Relaxed crystal structures

CuC4N2H4Cl2 (C2/m), relaxed in r2SCAN+rVV10:
{"group": "C2/m", "cell": {"a": 11.821, "b": 6.782, "c": 3.656, "beta": 96.91}, "sites": [["Cu", "2a", 0, 0, 0], ["C", "8j", 0.0924, 0.3978, 0.9346], ["N", "4g", 0, 0.2963, 0], ["H", "8j", 0.1666, 0.3158, 0.8768], ["Cl", "4i", 0.1525, 0, 0.4483]]}

CsBiMnCl6 (P312), relaxed in r2SCAN+rVV10:
{"group": "P312", "cell": {"a": 6.84, "c": 7.563}, "sites": [["Cs", "1a", 0, 0, 0], ["Bi", "1d", "1/3", "2/3", 0.5], ["Mn", "1f", "2/3", "1/3", 0.5], ["Cl", "6l", 0.3837, 0.02, 0.3013]]}

LiCrBr4 (P2/m), relaxed in r2SCAN+rVV10:
{"group": "P2/m", "cell": {"a": 6.074, "b": 3.695, "c": 6.517, "beta": 89.98}, "sites": [["Li", "1a", 0, 0, 0], ["Cr", "1f", 0, 0.5, 0.5], ["Br", "2m", 0.2362, 0, 0.3481], ["Br", "2n", 0.2379, 0.5, 0.8119]]}

LiCrBr4 (P2/c), relaxed in r2SCAN+rVV10:
{"group": "P2/c", "cell": {"a": 6.204, "b": 7.552, "c": 6.364, "beta": 87.35}, "sites": [["Li", "2e", 0, 0.6067, 0.25], ["Cr", "2e", 0, 0.1266, 0.25], ["Br", "4g", 0.2295, 0.1133, 0.5658], ["Br", "4g", 0.2391, 0.6449, 0.5856]]}

LiVCl4 (C2/m), relaxed in r2SCAN+rVV10:
{"group": "C2/m", "cell": {"a": 12.936, "b": 3.53, "c": 6.174, "beta": 118.09}, "sites": [["Li", "2a", 0, 0, 0], ["V", "2d", 0, 0.5, 0.5], ["Cl", "4i", 0.1209, 0, 0.7705], ["Cl", "4i", 0.3867, 0, 0.7012]]}

LiVCl4 (P2/c), relaxed in r2SCAN+rVV10:
{"group": "P2/c", "cell": {"a": 6.144, "b": 7.091, "c": 6.139, "beta": 110.19}, "sites": [["Li", "2e", 0, 0.6139, 0.25], ["V", "2e", 0, 0.1306, 0.25], ["Cl", "4g", 0.7701, 0.1141, 0.5021], ["Cl", "4g", 0.7624, 0.6426, 0.5131]]}

EuCd2I6 (R-3m), relaxed in r2SCAN+rVV10:
{"group": "R-3m", "cell": {"a": 4.351, "c": 63.054}, "sites": [["Eu", "3a", 0, 0, 0], ["Cd", "6c", 0, 0, 0.4461], ["I", "6c", 0, 0, 0.0861], ["I", "6c", 0, 0, 0.194], ["I", "6c", 0, 0, 0.3022]]}

EuCd2I6 (P-31m), relaxed in r2SCAN+rVV10:
{"group": "P-31m", "cell": {"a": 7.585, "c": 7.033}, "sites": [["Eu", "1a", 0, 0, 0], ["Cd", "2c", "1/3", "2/3", 0], ["I", "6k", 0.3547, 0, 0.2504]]}
